Relaxed surfaces of RbKCuVSe4 (C2)

Miller indices refer to the conventional cell with roughly a = 7.2 Å, b = 11.8 Å, c = 5.5 Å, beta = 113.2°. A slab's termination, or an adsorbate's site, needn't be the most stable one. Unless it was free, the lattice is the bulk crystal's, which may come from another functional.

A (110) slab (3 Cu, 3 K, 3 Rb, 12 Se and 3 V atoms), relaxed in r2SCAN+rVV10 with the first 10 atoms held:
24
Lattice="5.5886 0 0 1.3946 6.8059 0 0 0 31.7546" pbc="T T F"
K 2.794 3.711 12.136
Rb 5.589 6.624 13.784
Se 5.663 3.006 14.042
Se 2.701 5.305 15.363
V 1.4 3.481 15.857
Cu 4.194 3.51 15.873
Se 2.725 1.681 16.384
Se 5.688 3.997 17.675
K 5.594 0.409 17.97
Rb 2.8 3.323 19.619
Rb 1.252 3.104 8.082
Se 2.894 6.237 8.178
Se 4.073 1.794 9.508
Cu 1.403 6.792 9.985
V 4.192 6.759 9.993
Se 5.528 4.989 10.599
Se 1.484 0.495 11.8
Se 4.307 6.501 19.958
Se 5.545 2.017 21.173
V 4.244 0.222 21.764
Cu 1.46 0.256 21.789
Se 1.378 5.225 22.282
K 4.178 3.978 23.49
Se 2.963 0.773 23.579

A (010) slab (3 Cu, 3 K, 3 Rb, 12 Se and 3 V atoms), relaxed in r2SCAN+rVV10 with the first 8 atoms held:
24
Lattice="5.5886 0 0 2.7891 6.7038 0 0 0 31.0939" pbc="T T F"
K 4.189 3.352 13.873
Se 1.469 1.345 14.199
Se 6.909 5.359 14.199
Cu 0 0 15.539
V 2.794 0 15.506
Se 4.095 1.328 16.85
Se 4.283 5.375 16.85
Rb 1.395 3.352 17.221
K 2.794 0 8.174
Se 5.502 2.016 8.241
Se 2.875 4.688 8.241
Cu 1.395 3.352 9.583
V 4.189 3.352 9.558
Se 2.881 2.038 10.923
Se 5.496 4.666 10.923
Rb 0 0 11.3
K 2.794 0 19.778
Se 5.504 2.008 20.133
Se 2.874 4.696 20.133
Cu 1.395 3.352 21.456
V 4.189 3.352 21.461
Se 2.875 2.028 22.791
Se 5.503 4.676 22.791
Rb 0 0 23.075

A (11-1) slab (3 Cu, 3 K, 3 Rb, 12 Se and 3 V atoms), relaxed in r2SCAN+rVV10 with the first 10 atoms held:
24
Lattice="6.9473 0 0 2.6725 6.7555 0 0 0 29.8144" pbc="T T F"
Se 3.455 4.509 12.408
Cu 2.678 6.753 12.678
Se 4.866 0.097 13.861
Se 1.464 1.358 13.996
V 6.364 1.389 15.03
Se 5.632 3.563 15.154
Rb 2.215 4.188 15.714
K 5.747 6.697 16.742
Se 6.608 0.513 17.136
Cu 5.831 2.758 17.407
Cu 3.927 4.071 8.256
Se 1.824 4.044 9.063
Se 5.423 5.356 9.331
V 3.276 5.394 10.303
Se 6.763 0.779 10.401
Rb 3.328 1.427 11.002
K 6.917 3.907 12.013
Se 3.751 2.864 18.58
Se 7.281 4.136 18.707
V 5.259 4.11 19.817
Se 4.531 6.242 20.064
Rb 5.365 0.197 20.296
K 1.893 2.64 21.203
Se 5.532 3.183 21.865

A (001) slab (6 Cu, 6 K, 6 Rb, 24 Se and 6 V atoms), relaxed in r2SCAN+rVV10:
48
Lattice="7.2609 0 0 0 11.8464 0 0 0 31.3796" pbc="T T F"
Rb 7.07 4.412 8.027
Cu 7.154 11.722 8.22
Se 5.57 1.392 8.724
Se 1.643 7.19 8.805
Se 4.183 4.691 9.696
Se 0.772 10.499 9.887
V 2.457 5.945 10.476
V 6.25 0.042 10.562
K 6.113 7.638 10.643
K 2.686 1.713 10.656
Se 0.795 4.524 11.226
Se 4.489 10.592 11.169
Se 3.209 7.267 12.233
Se 6.962 1.32 12.31
Rb 5.063 4.271 13.032
Cu 1.444 5.887 13.088
Cu 5.14 11.814 13.117
Rb 1.522 10.127 13.155
Se 6.905 7.231 13.942
Se 3.341 1.32 13.97
Se 2.111 4.591 14.98
Se 5.79 10.496 15.01
K 4.011 7.562 15.64
V 4.071 0.001 15.705
K 0.44 1.639 15.739
V 0.38 5.924 15.675
Se 5.922 4.573 16.37
Se 2.34 10.514 16.399
Se 4.807 1.308 17.437
Se 1.11 7.243 17.41
Rb 2.929 4.204 18.224
Cu 6.572 5.89 18.263
Rb 6.649 10.194 18.348
Cu 3.007 11.81 18.292
Se 1.242 1.343 19.147
Se 4.75 7.244 19.07
Se 7.223 4.669 20.21
Se 3.656 10.447 20.153
K 5.598 1.715 20.737
K 1.765 7.636 20.723
V 5.462 5.966 20.817
V 1.994 0.022 20.904
Se 3.679 4.575 21.493
Se 0.268 10.614 21.683
Se 2.808 1.267 22.575
Se 6.141 7.315 22.655
Cu 4.558 5.799 23.16
Rb 4.642 10.335 23.352

A (13-1) slab (4 Cu, 4 K, 4 Rb, 16 Se and 4 V atoms), relaxed in r2SCAN+rVV10 with the first 12 atoms held:
32
Lattice="7.2649 0 0 -0.4021 9.7429 0 0 0 28.9555" pbc="T T F"
Se 5.385 4.972 12.017
V 3.632 3.617 12.627
Se 4.357 1.441 12.653
K 1.077 6.657 12.898
Rb 0 2.575 13.988
Cu 4.709 5.644 14.22
Se 4.034 7.947 14.296
Se 2.908 4.159 14.735
Se 0.273 9.066 15.153
Se 6.51 5.535 15.788
V 5.786 7.712 15.762
K 3.632 1.009 16.033
Se 6.562 9.608 7.992
Cu 0.04 7.486 8.079
Se 3.209 0.852 8.909
Se 1.714 7.014 9.507
V 1.065 9.286 9.507
K 6.174 2.452 9.942
Rb 4.655 8.208 10.798
Cu 2.548 1.542 11.098
Se 1.901 3.846 11.165
Se 0.736 0.059 11.625
Rb 2.147 6.686 17.092
Se 6.615 2.262 17.34
Cu -0.369 9.707 17.374
Se 5.086 8.203 17.907
Se 2.819 3.421 18.359
V 1.05 2.1 18.914
K 5.734 4.956 18.932
Se 1.343 9.631 19.034
Rb 4.745 1.001 20.125
Se 0.241 2.815 20.877

A (221) slab (5 Cu, 5 K, 5 Rb, 20 Se and 5 V atoms), relaxed in r2SCAN+rVV10 with the first 16 atoms held:
40
Lattice="6.9473 0 0 0.9093 14.2669 0 0 0 28.6256" pbc="T T F"
V 6.409 2.508 12.337
Se 4.361 3.539 12.258
Se 6.019 7.148 12.428
Se 6.165 0.507 13.433
Se 0.959 3.807 13.497
Cu 5.82 4.994 13.469
K 2.751 0.96 13.959
Rb 1.367 11.52 14.105
Se 3.239 8.535 14.497
V 5.287 7.504 14.576
Se 4.897 12.144 14.667
Se 5.043 5.503 15.672
Se 6.785 8.803 15.736
Cu 4.698 9.99 15.708
K 1.629 5.956 16.198
Rb 6.283 2.25 16.344
Se 2.801 12.467 7.939
Cu 2.952 10.291 8.518
Rb 3.748 1.118 9.586
V 1.909 11.98 10.025
Se 6.686 12.618 10.116
Se 0.26 2.139 10.222
Se 2.048 9.645 10.497
Cu 1.025 14.265 11.306
Se 3.149 13.108 11.577
Rb 2.474 6.384 11.798
K 5.03 10.293 11.858
Se 2.128 13.56 16.678
Se 2.862 2.878 16.839
V 4.147 12.5 16.828
Se 3.901 10.485 17.943
Cu 2.609 0.765 17.964
Se 5.608 13.823 17.979
K 7.461 11.137 18.09
Rb 5.082 7.213 18.597
Se 7.047 4.475 18.797
V 2.056 3.339 18.978
Se 1.759 1.356 20.125
Se 3.478 4.673 20.075
K 5.344 2.024 20.25

A (11-2) slab (4 Cu, 4 K, 4 Rb, 16 Se and 4 V atoms), relaxed in r2SCAN+rVV10 with the first 10 atoms held:
32
Lattice="6.9473 0 0 -0.4805 11.745 0 0 0 27.2241" pbc="T T F"
V 3.211 5.885 12.259
Cu -0.475 11.742 12.267
K -0.079 3.871 13.244
Se 2.479 7.825 13.248
Se 4.386 11.356 13.389
Se 3.455 4.235 13.835
Se 1.464 0.711 14.02
Rb 6.009 8.172 14.013
V 6.364 0.324 14.979
Cu 2.678 6.181 14.986
Se 5.382 10.466 8.109
Rb 0.484 7.817 8.495
Se 1.899 11.463 8.492
V -0.061 11.289 9.552
Cu 3.832 5.397 9.85
Se 6.698 1.588 10.484
Se 1.714 5.154 10.569
K 3.639 9.638 10.69
Rb 3.226 1.85 11.067
Se 5.328 6.299 11.26
Se 0.247 9.705 11.251
K 2.534 9.943 15.99
Se 5.62 2.307 16.069
Se 0.59 5.718 16.066
Se 6.118 10.367 16.591
Rb 2.214 2.771 16.716
Se 4.089 7.112 16.668
Cu 5.951 0.581 17.468
V 2.096 6.531 17.674
Se 1.189 8.327 18.634
K 5.818 5.806 19.025
Se 2.459 4.953 19.26
